Relaxed crystal structures

AlNbO3 (Pmn21), relaxed in r2SCAN:
{"group": "Pmn2_1", "cell": {"a": 2.975, "b": 7.253, "c": 5.052}, "sites": [["Nb", "2a", 0, 0.0006, 0.333], ["Al", "2a", 0, 0.4277, -0.0069], ["O", "2a", 0, 0.1873, -0.0006], ["O", "2a", 0, 0.8313, -0.0012], ["O", "2a", 0, 0.5041, 0.3288]]}

AlNbO3 (Pca21), relaxed in r2SCAN:
{"group": "Pca2_1", "cell": {"a": 5.835, "b": 7.368, "c": 5.105}, "sites": [["Nb", "4a", 0.1261, 0.0002, 0.333], ["Al", "4a", 0.1103, 0.4215, 0.0046], ["O", "4a", 0.1221, 0.1856, -0.0002], ["O", "4a", 0.1246, 0.8341, 0.0005], ["O", "4a", 0.1333, 0.4916, 0.3375]]}

MgAl2Nb4O10 (Pnnm), relaxed in r2SCAN:
{"group": "Pnnm", "cell": {"a": 5.031, "b": 25.217, "c": 2.955}, "sites": [["Mg", "2a", 0, 0, 0], ["Al", "4g", 0.319, 0.2283, 0], ["Nb", "4g", 0.6515, 0.1036, 0], ["Nb", "4g", 0.6469, 0.3934, 0], ["O", "4g", 0.3029, 0.0559, 0], ["O", "4g", 0.3341, 0.4497, 0], ["O", "4g", 0.3208, 0.1592, 0], ["O", "4g", 0.3107, 0.3462, 0], ["O", "4g", 0.6531, 0.2516, 0]]}

AlNbO3 (Pca21), relaxed in r2SCAN:
{"group": "Pca2_1", "cell": {"a": 5.854, "b": 7.289, "c": 5.118}, "sites": [["Nb", "4a", 0.1261, -0.0002, 0.667], ["Al", "4a", 0.112, 0.4244, 0.0003], ["O", "4a", 0.1221, 0.1859, -0.0021], ["O", "4a", 0.1246, 0.8323, 0.0008], ["O", "4a", 0.1324, 0.4922, 0.3333]]}

AlNbO3 (P-1), relaxed in r2SCAN:
{"group": "P-1", "cell": {"a": 7.329, "b": 7.358, "c": 7.462, "alpha": 110.79, "beta": 109.03, "gamma": 104.29}, "sites": [["Al", "2i", 0.0692, 0.3468, 0.4164], ["Al", "2i", 0.1682, 0.0705, 0.9245], ["Al", "2i", 0.2873, 0.4571, 0.875], ["Nb", "2i", 0.1866, 0.7382, 0.3461], ["Nb", "2i", 0.3946, 0.2093, 0.3854], ["Nb", "2i", 0.4591, 0.111, 0.7212], ["O", "2i", 0.0525, 0.2196, 0.8144], ["O", "2i", 0.0797, 0.5055, 0.6825], ["O", "2i", 0.087, 0.1636, 0.1824], ["O", "2i", 0.1705, 0.8888, 0.6582], ["O", "2i", 0.2623, 0.6261, 0.115], ["O", "2i", 0.2919, 0.2871, 0.6132], ["O", "2i", 0.3207, 0.5661, 0.4712], ["O", "2i", 0.3618, 0.0169, 0.1079], ["O", "2i", 0.4366, 0.3189, 0.0007]]}

AlNbO3 (C2/m), relaxed in r2SCAN:
{"group": "C2/m", "cell": {"a": 13.127, "b": 2.937, "c": 6.02, "beta": 107.34}, "sites": [["Al", "4i", 0.0771, 0, 0.8], ["Nb", "4i", 0.328, 0, 0.649], ["O", "4i", 0.1528, 0, 0.0939], ["O", "4i", 0.1562, 0, 0.6055], ["O", "4i", 0.4996, 0, 0.2559]]}
